Relaxed surfaces of CaAl2Si2 (P-3m1)

Miller indices refer to the conventional cell with roughly a = 4.1 Å, c = 7.1 Å. A slab's termination, or an adsorbate's site, needn't be the most stable one. Unless it was free, the lattice is the bulk crystal's, which may come from another functional.

A (10-11) slab with O added as an adsorbate (Al12Ca6OSi12), relaxed in RPBE with the first 16 atoms held:
31
Lattice="2.0924 8.0456 0 -8.3697 0 0 0 0 23.4069" pbc="T T F"
Al -6.277 1.885 6.621
Al -2.092 1.885 6.621
Si -4.185 0.611 6.902
Si 0 0.611 6.902
Si -6.277 4.199 7.331
Si -2.092 4.199 7.331
Ca -4.185 6.446 7.254
Ca 0 6.446 7.254
Al -4.185 3.031 8.237
Al 0 3.031 8.237
Al -4.185 0.241 9.452
Al 0 0.241 9.452
Si -4.185 7.054 10.192
Si 0 7.054 10.192
Ca -6.277 4.781 10.453
Ca -2.092 4.781 10.453
Si -4.187 2.518 10.724
Si -0.006 2.524 10.715
Al -2.096 1.274 11.397
Al -6.288 1.29 11.464
Al 0.076 6.406 12.649
Al -4.205 6.549 12.677
Si -6.219 5.245 13.589
Ca -4.129 3.016 13.715
Ca -0.145 3.049 13.707
Si -2.058 5.503 13.667
Si -2.15 0.656 13.849
Si -6.365 0.866 14.017
O -2.163 3.956 14.29
Al -6.307 7.553 14.336
Al -2.193 7.747 14.575

A (10-11) slab with O added as an adsorbate (Al12Ca6OSi12), relaxed in RPBE with the first 16 atoms held:
31
Lattice="2.0924 8.0456 0 -8.3697 0 0 0 0 23.4069" pbc="T T F"
Al -6.277 1.885 6.621
Al -2.092 1.885 6.621
Si -4.185 0.611 6.902
Si 0 0.611 6.902
Si -6.277 4.199 7.331
Si -2.092 4.199 7.331
Ca -4.185 6.446 7.254
Ca 0 6.446 7.254
Al -4.185 3.031 8.237
Al 0 3.031 8.237
Al -4.185 0.241 9.452
Al 0 0.241 9.452
Si -4.185 7.054 10.192
Si 0 7.054 10.192
Ca -6.277 4.781 10.453
Ca -2.092 4.781 10.453
Si -4.158 2.515 10.725
Si 0.024 2.485 10.693
Al -2.054 1.274 11.428
Al -6.235 1.288 11.464
Al -0.086 6.508 12.627
Al -4.052 6.648 12.677
O 1.146 5.154 12.802
Ca 0.148 3.178 13.591
Si -2.09 5.377 13.641
Ca -3.964 3.007 13.732
Si -1.901 0.747 13.918
Si -5.836 5.309 13.906
Si -6.127 0.982 14.042
Al -1.98 7.686 14.353
Al -6.028 7.668 14.475

A (10-11) slab with O added as an adsorbate (Al12Ca6OSi12), relaxed in RPBE with the first 16 atoms held:
31
Lattice="2.0924 8.0456 0 -8.3697 0 0 0 0 23.4069" pbc="T T F"
Al -6.277 1.885 6.621
Al -2.092 1.885 6.621
Si -4.185 0.611 6.902
Si 0 0.611 6.902
Si -6.277 4.199 7.331
Si -2.092 4.199 7.331
Ca -4.185 6.446 7.254
Ca 0 6.446 7.254
Al -4.185 3.031 8.237
Al 0 3.031 8.237
Al -4.185 0.241 9.452
Al 0 0.241 9.452
Si -4.185 7.054 10.192
Si 0 7.054 10.192
Ca -6.277 4.781 10.453
Ca -2.092 4.781 10.453
Si -4.174 2.51 10.746
Si 0.004 2.52 10.71
Al -2.074 1.268 11.42
Al -6.276 1.293 11.46
Al 0.03 6.549 12.667
Al -4.214 6.629 12.688
Si -6.26 5.298 13.544
Ca -0.059 3.217 13.648
Si -2.147 5.488 13.654
Ca -4.18 3.041 13.79
Si -1.919 0.894 13.929
Si -6.481 0.977 14.009
Al -6.273 7.536 14.426
Al -1.843 7.725 14.469
O -5.015 1.036 14.926
